Relaxed structures from a DFT study of the reaction MoOCl4 → MoOCl3* + Cl* (dissociative adsorption) on bare Cu(111)

They can include metastable forms and reference structures, such as a clean host or a free molecule. Learned potentials proposed many of the starting structures, and made any amorphous part.

A slab (Cl4Cu64MoO), relaxed in r2SCAN+rVV10 with the first 32 atoms held:
70
Lattice="10.07 0 0 -5.035 8.7209 0 0 0 25" pbc="T T F"
Cu 0 1.454 6
Cu 2.518 1.454 6
Cu 5.035 1.454 6
Cu 7.553 1.454 6
Cu -1.259 3.634 6
Cu 1.259 3.634 6
Cu 3.776 3.634 6
Cu 6.294 3.634 6
Cu -2.517 5.814 6
Cu 0 5.814 6
Cu 2.517 5.814 6
Cu 5.035 5.814 6
Cu -3.776 7.994 6
Cu -1.259 7.994 6
Cu 1.259 7.994 6
Cu 3.776 7.994 6
Cu 1.259 0.727 8.056
Cu 3.776 0.727 8.056
Cu 6.294 0.727 8.056
Cu 8.811 0.727 8.056
Cu 0 2.907 8.056
Cu 2.517 2.907 8.056
Cu 5.035 2.907 8.056
Cu 7.552 2.907 8.056
Cu -1.259 5.087 8.056
Cu 1.259 5.087 8.056
Cu 3.776 5.087 8.056
Cu 6.294 5.087 8.056
Cu -2.518 7.267 8.056
Cu 0 7.267 8.056
Cu 2.518 7.267 8.056
Cu 5.035 7.267 8.056
Cu 7.546 0.006 10.071
Cu -1.261 2.191 10.103
Cu 1.251 2.187 10.093
Cu 3.772 2.188 10.093
Cu 6.285 2.192 10.104
Cu 7.546 4.338 10.132
Cu -0.017 4.369 10.131
Cu 2.512 4.363 10.09
Cu 5.04 4.369 10.131
Cu -1.256 6.549 10.09
Cu 1.243 6.537 10.099
Cu 3.78 6.536 10.099
Cu 6.28 6.549 10.089
Cu -5.034 8.718 10.1
Cu -2.523 8.707 10.124
Cu -0.013 8.719 10.099
Cu -2.526 5.81 12.038
Cu 0.006 1.445 12.107
Cu 5.014 1.445 12.107
Cu 7.545 1.428 12.107
Cu 2.51 1.469 12.132
Cu 1.275 3.636 12.126
Cu 3.744 3.636 12.127
Cu 2.509 5.818 12.115
Cu 1.275 8.014 12.097
Cu 3.745 8.014 12.096
Cu -1.255 3.618 12.2
Cu 6.275 3.618 12.202
Cu 0.019 5.834 12.17
Cu 5 5.834 12.167
Cu -3.785 8.026 12.168
Cu -1.266 8.027 12.168
Cl -0.844 6.647 14.29
Cl 5.877 6.649 14.288
Cl -0.871 3.339 14.499
Cl 5.9 3.344 14.501
Mo -2.519 5.024 15.015
O -2.519 5.174 16.654

A slab (Cl4Cu64MoO), relaxed in r2SCAN+rVV10 with the first 32 atoms held:
70
Lattice="10.07 0 0 -5.035 8.7209 0 0 0 25" pbc="T T F"
Cu 0 1.454 6
Cu 2.518 1.454 6
Cu 5.035 1.454 6
Cu 7.553 1.454 6
Cu -1.259 3.634 6
Cu 1.259 3.634 6
Cu 3.776 3.634 6
Cu 6.294 3.634 6
Cu -2.517 5.814 6
Cu 0 5.814 6
Cu 2.517 5.814 6
Cu 5.035 5.814 6
Cu -3.776 7.994 6
Cu -1.259 7.994 6
Cu 1.259 7.994 6
Cu 3.776 7.994 6
Cu 1.259 0.727 8.056
Cu 3.776 0.727 8.056
Cu 6.294 0.727 8.056
Cu 8.811 0.727 8.056
Cu 0 2.907 8.056
Cu 2.517 2.907 8.056
Cu 5.035 2.907 8.056
Cu 7.552 2.907 8.056
Cu -1.259 5.087 8.056
Cu 1.259 5.087 8.056
Cu 3.776 5.087 8.056
Cu 6.294 5.087 8.056
Cu -2.518 7.267 8.056
Cu 0 7.267 8.056
Cu 2.518 7.267 8.056
Cu 5.035 7.267 8.056
Cu -0.004 0.008 10.093
Cu 2.509 0.012 10.104
Cu 5.032 0.012 10.103
Cu 7.545 0.007 10.092
Cu 1.263 2.189 10.131
Cu 3.77 2.158 10.132
Cu 6.277 2.189 10.131
Cu 8.805 2.183 10.09
Cu 0.004 4.357 10.098
Cu 2.504 4.368 10.09
Cu 5.038 4.369 10.09
Cu 7.536 4.357 10.099
Cu -1.265 6.548 10.071
Cu 1.26 6.538 10.099
Cu 3.77 6.527 10.124
Cu 6.281 6.539 10.099
Cu 3.77 3.631 12.04
Cu -0.032 1.456 12.127
Cu 7.57 1.456 12.125
Cu -1.266 3.638 12.113
Cu -2.501 5.834 12.097
Cu -0.031 5.834 12.097
Cu -3.797 7.986 12.107
Cu -1.266 7.97 12.107
Cu 1.265 7.985 12.107
Cu 3.769 8.009 12.131
Cu 2.499 1.438 12.201
Cu 5.039 1.438 12.2
Cu 1.224 3.654 12.167
Cu 6.314 3.653 12.17
Cu 2.509 5.845 12.169
Cu 5.03 5.847 12.168
Cl 2.098 4.462 14.289
Cl 5.445 4.458 14.289
Cl 2.123 1.154 14.499
Cl 5.419 1.154 14.499
Mo 3.77 2.838 15.019
O 3.767 2.987 16.658

A slab (Cl4Cu64MoO), relaxed in r2SCAN+rVV10 with the first 32 atoms held:
70
Lattice="10.07 0 0 -5.035 8.7209 0 0 0 25" pbc="T T F"
Cu 0 1.454 6
Cu 2.518 1.454 6
Cu 5.035 1.454 6
Cu 7.552 1.454 6
Cu -1.259 3.634 6
Cu 1.259 3.634 6
Cu 3.776 3.634 6
Cu 6.294 3.634 6
Cu -2.518 5.814 6
Cu 0 5.814 6
Cu 2.518 5.814 6
Cu 5.035 5.814 6
Cu -3.776 7.994 6
Cu -1.259 7.994 6
Cu 1.259 7.994 6
Cu 3.776 7.994 6
Cu 1.259 0.727 8.056
Cu 3.776 0.727 8.056
Cu 6.294 0.727 8.056
Cu 8.811 0.727 8.056
Cu 0 2.907 8.056
Cu 2.518 2.907 8.056
Cu 5.035 2.907 8.056
Cu 7.552 2.907 8.056
Cu -1.259 5.087 8.056
Cu 1.259 5.087 8.056
Cu 3.776 5.087 8.056
Cu 6.294 5.087 8.056
Cu -2.518 7.267 8.056
Cu 0 7.267 8.056
Cu 2.518 7.267 8.056
Cu 5.035 7.267 8.056
Cu 2.513 0.007 10.094
Cu 5.026 0.012 10.105
Cu 7.55 0.011 10.105
Cu 10.063 0.007 10.092
Cu 1.253 2.182 10.09
Cu 3.781 2.188 10.132
Cu 6.287 2.157 10.132
Cu 8.793 2.189 10.131
Cu -2.514 4.369 10.09
Cu -0.016 4.356 10.099
Cu 2.521 4.356 10.099
Cu 5.022 4.368 10.09
Cu -1.272 6.538 10.1
Cu 1.253 6.547 10.072
Cu 3.778 6.537 10.101
Cu 6.288 6.526 10.127
Cu 6.288 3.629 12.037
Cu 0.016 1.455 12.126
Cu 2.485 1.455 12.128
Cu 1.251 3.637 12.114
Cu 0.016 5.833 12.097
Cu 2.486 5.834 12.096
Cu -3.784 8.009 12.133
Cu -1.279 7.985 12.107
Cu 1.251 7.969 12.108
Cu 3.782 7.986 12.107
Cu 5.016 1.438 12.203
Cu 7.556 1.437 12.203
Cu -1.237 3.652 12.168
Cu 3.742 3.654 12.167
Cu -2.524 5.845 12.173
Cu 5.026 5.845 12.173
Cl -2.12 4.477 14.285
Cl 4.596 4.486 14.289
Cl 4.617 1.18 14.501
Cl 7.916 1.169 14.506
Mo 6.271 2.86 15.012
O 6.272 3.019 16.65

A slab (Cl4Cu64MoO), relaxed in r2SCAN+rVV10 with the first 32 atoms held:
70
Lattice="10.07 0 0 -5.035 8.7209 0 0 0 25" pbc="T T F"
Cu 0 1.454 6
Cu 2.518 1.454 6
Cu 5.035 1.454 6
Cu 7.553 1.454 6
Cu -1.259 3.634 6
Cu 1.259 3.634 6
Cu 3.776 3.634 6
Cu 6.294 3.634 6
Cu -2.517 5.814 6
Cu 0 5.814 6
Cu 2.517 5.814 6
Cu 5.035 5.814 6
Cu -3.776 7.994 6
Cu -1.259 7.994 6
Cu 1.259 7.994 6
Cu 3.776 7.994 6
Cu 1.259 0.727 8.056
Cu 3.776 0.727 8.056
Cu 6.294 0.727 8.056
Cu 8.811 0.727 8.056
Cu 0 2.907 8.056
Cu 2.517 2.907 8.056
Cu 5.035 2.907 8.056
Cu 7.552 2.907 8.056
Cu -1.259 5.087 8.056
Cu 1.259 5.087 8.056
Cu 3.776 5.087 8.056
Cu 6.294 5.087 8.056
Cu -2.518 7.267 8.056
Cu 0 7.267 8.056
Cu 2.518 7.267 8.056
Cu 5.035 7.267 8.056
Cu -3.761 6.551 10.039
Cu 2.513 0.011 10.088
Cu 1.256 2.184 10.08
Cu 3.774 2.208 10.115
Cu 6.302 2.185 10.113
Cu 8.8 2.183 10.098
Cu 5.046 4.327 10.091
Cu -0.016 4.362 10.128
Cu 2.536 4.376 10.13
Cu 7.543 4.363 10.124
Cu -1.258 6.537 10.118
Cu 1.251 6.54 10.097
Cu 3.745 6.558 10.085
Cu 0.014 8.716 10.101
Cu 5.015 8.71 10.108
Cu 2.52 8.718 10.177
Cu 5.042 5.816 11.963
Cu 0.031 1.453 12.09
Cu 2.514 1.462 12.132
Cu 4.998 1.452 12.1
Cu 1.262 3.602 12.102
Cu -2.548 5.847 12.14
Cu -3.758 7.997 12.124
Cu -1.291 8.023 12.109
Cu 7.551 1.409 12.171
Cu -1.236 3.636 12.174
Cu 6.255 3.658 12.188
Cu -0.054 5.799 12.155
Cu 2.519 5.819 12.153
Cu 1.221 8.014 12.181
Cu 3.768 3.65 12.281
Cu 3.834 7.982 12.273
Cl 7.587 2.85 14.005
Cl 1.132 6.502 14.011
Mo 5.05 5.992 14.333
Cl 4.114 8.08 14.714
Cl 3.895 4.034 14.802
O -3.418 5.977 14.788

A slab (Cl4Cu64MoO), relaxed in r2SCAN+rVV10 with the first 32 atoms held:
70
Lattice="10.07 0 0 -5.035 8.7209 0 0 0 25" pbc="T T F"
Cu 0 1.454 6
Cu 2.518 1.454 6
Cu 5.035 1.454 6
Cu 7.553 1.454 6
Cu -1.259 3.634 6
Cu 1.259 3.634 6
Cu 3.776 3.634 6
Cu 6.294 3.634 6
Cu -2.517 5.814 6
Cu 0 5.814 6
Cu 2.517 5.814 6
Cu 5.035 5.814 6
Cu -3.776 7.994 6
Cu -1.259 7.994 6
Cu 1.259 7.994 6
Cu 3.776 7.994 6
Cu 1.259 0.727 8.056
Cu 3.776 0.727 8.056
Cu 6.294 0.727 8.056
Cu 8.811 0.727 8.056
Cu 0 2.907 8.056
Cu 2.517 2.907 8.056
Cu 5.035 2.907 8.056
Cu 7.552 2.907 8.056
Cu -1.259 5.087 8.056
Cu 1.259 5.087 8.056
Cu 3.776 5.087 8.056
Cu 6.294 5.087 8.056
Cu -2.518 7.267 8.056
Cu 0 7.267 8.056
Cu 2.518 7.267 8.056
Cu 5.035 7.267 8.056
Cu 0.009 0.003 10.103
Cu 2.508 0.009 10.097
Cu 5.031 0.004 10.081
Cu 7.548 0.024 10.115
Cu 8.821 2.145 10.092
Cu 1.254 2.198 10.145
Cu 3.76 2.184 10.132
Cu 6.311 2.193 10.136
Cu 0.021 4.366 10.062
Cu 2.509 4.351 10.141
Cu 5.029 4.353 10.103
Cu 7.518 4.366 10.055
Cu -1.273 6.53 10.093
Cu 1.255 6.547 10.091
Cu 3.788 6.532 10.098
Cu 6.283 6.543 10.146
Cu -1.269 3.652 11.961
Cu 5.046 1.423 12.106
Cu -2.483 5.811 12.148
Cu -0.004 5.841 12.126
Cu 2.492 5.858 12.106
Cu -1.232 7.987 12.099
Cu 1.255 8.011 12.135
Cu 3.746 7.993 12.096
Cu -0.024 1.465 12.162
Cu 2.551 1.452 12.177
Cu 3.74 3.619 12.165
Cu 6.318 3.639 12.176
Cu 5.008 5.835 12.176
Cu -3.771 7.94 12.155
Cu 7.559 1.467 12.289
Cu 1.214 3.689 12.261
Cl 1.28 0.601 13.996
Cl 4.965 4.368 14.014
Mo -1.104 3.75 14.326
Cl 1.174 3.966 14.705
Cl 7.846 1.77 14.795
O -1.912 5.131 14.79

A slab (Cl4Cu64MoO), relaxed in r2SCAN+rVV10 with the first 32 atoms held:
70
Lattice="10.07 0 0 -5.035 8.7209 0 0 0 25" pbc="T T F"
Cu 0 1.454 6
Cu 2.518 1.454 6
Cu 5.035 1.454 6
Cu 7.553 1.454 6
Cu -1.259 3.634 6
Cu 1.259 3.634 6
Cu 3.776 3.634 6
Cu 6.294 3.634 6
Cu -2.517 5.814 6
Cu 0 5.814 6
Cu 2.517 5.814 6
Cu 5.035 5.814 6
Cu -3.776 7.994 6
Cu -1.259 7.994 6
Cu 1.259 7.994 6
Cu 3.776 7.994 6
Cu 1.259 0.727 8.056
Cu 3.776 0.727 8.056
Cu 6.294 0.727 8.056
Cu 8.811 0.727 8.056
Cu 0 2.907 8.056
Cu 2.517 2.907 8.056
Cu 5.035 2.907 8.056
Cu 7.552 2.907 8.056
Cu -1.259 5.087 8.056
Cu 1.259 5.087 8.056
Cu 3.776 5.087 8.056
Cu 6.294 5.087 8.056
Cu -2.518 7.267 8.056
Cu 0 7.267 8.056
Cu 2.518 7.267 8.056
Cu 5.035 7.267 8.056
Cu 5.029 0 10.085
Cu 7.558 0.008 10.137
Cu 1.26 2.189 10.087
Cu 3.773 2.198 10.11
Cu 6.291 2.189 10.118
Cu 8.8 2.181 10.104
Cu 5.044 4.322 10.088
Cu -0.018 4.353 10.116
Cu 2.541 4.379 10.142
Cu 7.541 4.359 10.118
Cu -1.264 6.538 10.093
Cu 1.26 6.531 10.097
Cu -3.766 6.565 10.063
Cu 3.755 6.554 10.09
Cu -2.538 8.719 10.119
Cu 5.032 8.711 10.109
Cu 5.071 5.786 11.966
Cu 5.006 1.419 12.107
Cu 0.026 1.468 12.089
Cu 2.511 1.452 12.114
Cu 1.256 3.632 12.108
Cu -2.522 5.846 12.129
Cu -0.03 5.825 12.112
Cu -1.27 7.992 12.132
Cu 1.213 7.995 12.117
Cu 7.529 1.41 12.158
Cu 3.786 3.624 12.246
Cu -1.219 3.661 12.182
Cu 6.282 3.663 12.216
Cu 2.475 5.837 12.205
Cu -3.768 7.995 12.228
Cu 3.772 7.986 12.168
Cl 7.665 2.799 13.996
Mo 4.645 5.634 14.325
Cl 4.875 8.163 14.29
Cl 3.913 3.333 14.552
Cl 2.278 6.169 14.585
O 6.074 5.487 15.165

A slab (Cl4Cu64MoO, net moment 1 μB), relaxed in r2SCAN+rVV10 with the first 32 atoms held:
70
Lattice="10.07 0 0 -5.035 8.7209 0 0 0 25" pbc="T T F"
Cu 0 1.454 6
Cu 2.518 1.454 6
Cu 5.035 1.454 6
Cu 7.553 1.454 6
Cu -1.259 3.634 6
Cu 1.259 3.634 6
Cu 3.776 3.634 6
Cu 6.294 3.634 6
Cu -2.517 5.814 6
Cu 0 5.814 6
Cu 2.517 5.814 6
Cu 5.035 5.814 6
Cu -3.776 7.994 6
Cu -1.259 7.994 6
Cu 1.259 7.994 6
Cu 3.776 7.994 6
Cu 1.259 0.727 8.056
Cu 3.776 0.727 8.056
Cu 6.294 0.727 8.056
Cu 8.811 0.727 8.056
Cu 0 2.907 8.056
Cu 2.517 2.907 8.056
Cu 5.035 2.907 8.056
Cu 7.552 2.907 8.056
Cu -1.259 5.087 8.056
Cu 1.259 5.087 8.056
Cu 3.776 5.087 8.056
Cu 6.294 5.087 8.056
Cu -2.518 7.267 8.056
Cu 0 7.267 8.056
Cu 2.518 7.267 8.056
Cu 5.035 7.267 8.056
Cu 5.029 0.001 10.084
Cu 7.558 0.01 10.136
Cu 1.258 2.189 10.084
Cu 3.772 2.201 10.105
Cu 6.291 2.19 10.113
Cu 8.8 2.183 10.104
Cu 5.044 4.331 10.098
Cu -0.018 4.358 10.113
Cu 2.538 4.379 10.137
Cu 7.542 4.361 10.115
Cu -1.265 6.541 10.092
Cu 1.263 6.535 10.098
Cu 3.761 6.546 10.104
Cu -3.774 6.557 10.074
Cu -2.536 8.719 10.113
Cu 5.031 8.71 10.105
Cu 5.071 5.792 12.023
Cu 5.004 1.425 12.1
Cu 0.024 1.475 12.082
Cu 2.507 1.454 12.109
Cu 1.253 3.635 12.105
Cu -2.522 5.849 12.128
Cu -0.028 5.83 12.111
Cu -1.27 7.998 12.133
Cu 1.214 8.001 12.117
Cu 7.529 1.417 12.16
Cu 3.772 3.626 12.222
Cu -1.218 3.668 12.183
Cu 6.285 3.658 12.196
Cu 2.476 5.84 12.209
Cu -3.764 8.002 12.203
Cu 3.77 7.995 12.158
Cl 7.647 2.828 13.998
Cl 4.83 8.214 14.306
Mo 4.605 5.731 14.434
Cl 3.971 3.399 14.541
Cl 2.223 6.187 14.602
O 5.987 5.586 15.351

A slab (Cl4Cu64MoO), relaxed in r2SCAN+rVV10 with the first 32 atoms held:
70
Lattice="10.07 0 0 -5.035 8.7209 0 0 0 25" pbc="T T F"
Cu 0 1.454 6
Cu 2.518 1.454 6
Cu 5.035 1.454 6
Cu 7.552 1.454 6
Cu -1.259 3.634 6
Cu 1.259 3.634 6
Cu 3.776 3.634 6
Cu 6.294 3.634 6
Cu -2.518 5.814 6
Cu 0 5.814 6
Cu 2.518 5.814 6
Cu 5.035 5.814 6
Cu -3.776 7.994 6
Cu -1.259 7.994 6
Cu 1.259 7.994 6
Cu 3.776 7.994 6
Cu 1.259 0.727 8.056
Cu 3.776 0.727 8.056
Cu 6.294 0.727 8.056
Cu 8.811 0.727 8.056
Cu 0 2.907 8.056
Cu 2.518 2.907 8.056
Cu 5.035 2.907 8.056
Cu 7.552 2.907 8.056
Cu -1.259 5.087 8.056
Cu 1.259 5.087 8.056
Cu 3.776 5.087 8.056
Cu 6.294 5.087 8.056
Cu -2.518 7.267 8.056
Cu 0 7.267 8.056
Cu 2.518 7.267 8.056
Cu 5.035 7.267 8.056
Cu 7.54 4.313 10.032
Cu -1.234 6.566 10.046
Cu 0.016 0.009 10.119
Cu 5.028 0.005 10.123
Cu 7.544 0.013 10.096
Cu 1.26 2.19 10.084
Cu 3.786 2.179 10.128
Cu 6.286 2.181 10.13
Cu 8.806 2.181 10.128
Cu -0.014 4.391 10.134
Cu 2.516 4.36 10.093
Cu 5.032 4.356 10.104
Cu 3.772 6.541 10.1
Cu 1.24 6.565 10.134
Cu 6.261 6.562 10.081
Cu -2.525 8.704 10.158
Cu -2.487 5.779 11.881
Cu 0.025 1.474 12.123
Cu 2.495 1.468 12.135
Cu 1.253 3.637 12.13
Cu 2.507 5.815 12.101
Cu 5.008 5.827 12.146
Cu 3.793 8 12.094
Cu 4.991 1.479 12.167
Cu 7.622 1.491 12.171
Cu 3.74 3.639 12.153
Cu -1.254 3.661 12.188
Cu 6.323 3.676 12.17
Cu 0.011 5.813 12.246
Cu -1.274 7.988 12.173
Cu 1.298 7.988 12.174
Cu -3.785 7.981 12.285
Cl 6.351 0.884 13.986
Cl 5.045 4.512 14.274
Mo -2.742 5.467 14.253
Cl -0.685 6.882 14.307
Cl -3.864 7.587 14.685
O -2.002 4.199 15.04
